Relaxed point defects in Na2TeGeO6 (R3)

Each is one defect in a periodic cell, named by the atoms that it adds and removes. Nearby atoms may have rearranged, and its site needn't be the most stable one. Unless it was free, the lattice is the bulk crystal's, which may come from another functional.

One O vacancy (Ge8Na16O47Te8), relaxed in r2SCAN:
79
Lattice="5.1088 8.8487 0 5.1088 -8.8487 0 0 5.8991 -10.5963" pbc="T T T"
Na 4.991 -0.002 -10.163
Na 2.51 4.366 -10.219
Na 7.682 4.41 -10.167
Na 5.033 8.912 -10.236
O 5.653 4.255 -9.206
O 6.007 1.642 -9.051
O 3.518 2.663 -9.118
O 8.651 2.708 -9.057
O 0.515 4.356 -9.071
O 3.285 6.093 -9.081
O 3.12 8.772 -9.058
O 6.027 -1.647 -9.012
O 8.048 8.698 -8.96
O 5.988 10.526 -8.997
O 8.529 6.186 -8.914
Te 5.098 5.982 -8.279
Te 5.103 -2.978 -8.015
Te 7.619 1.433 -8.037
Te 2.508 1.512 -7.99
Ge 5.111 2.986 -7.966
Ge 2.524 7.332 -7.877
Ge 5.038 11.783 -7.872
Ge 7.817 7.435 -7.573
O 4.594 4.535 -7.028
O 7.041 -0.007 -6.877
O 4.094 1.773 -6.896
O 6.675 2.712 -6.919
O 1.542 2.772 -6.886
O 9.57 4.433 -6.879
O 1.538 6.057 -6.881
O 6.684 6.282 -6.861
O 4.09 7.132 -6.938
O 4.072 10.525 -6.873
O 4.269 -1.688 -6.749
O 7.13 8.955 -6.716
Na 2.657 4.442 -5.757
Na 5.133 0.107 -5.653
Na 7.585 4.458 -5.741
Na 5.059 8.801 -5.717
Na 5.1 5.932 -5.013
Na 5.137 -2.948 -4.885
Na 2.525 1.509 -4.857
Na 7.68 1.499 -4.906
O 6.137 -4.622 -3.758
O 3.15 -2.985 -3.757
O 0.573 1.434 -3.753
O 3.503 3.212 -3.758
O 6.127 4.238 -3.755
O 3.153 5.867 -3.755
O 6.037 7.625 -3.758
O 6.042 -1.212 -3.733
O 3.572 -0.175 -3.743
O 8.675 -0.184 -3.742
O 5.709 1.436 -3.734
O 8.601 3.212 -3.749
Te 5.11 -5.888 -2.732
Te 2.547 -1.464 -2.744
Te 7.66 -1.465 -2.727
Te 5.111 2.962 -2.732
Ge 5.101 0.007 -2.565
Ge 2.555 4.436 -2.595
Ge 7.663 4.438 -2.594
Ge 5.104 8.856 -2.59
O 4.13 -4.661 -1.576
O 7.081 -2.929 -1.586
O 4.099 -1.25 -1.584
O 1.574 -0.234 -1.59
O 6.688 -0.227 -1.561
O 4.522 1.507 -1.562
O 9.64 1.501 -1.574
O 1.561 3.179 -1.59
O 6.665 3.181 -1.575
O 4.14 4.2 -1.585
O 7.065 5.922 -1.594
O 4.103 7.615 -1.571
Na 5.116 -2.962 -0.437
Na 2.494 1.461 -0.377
Na 7.712 1.472 -0.43
Na 5.092 5.914 -0.413
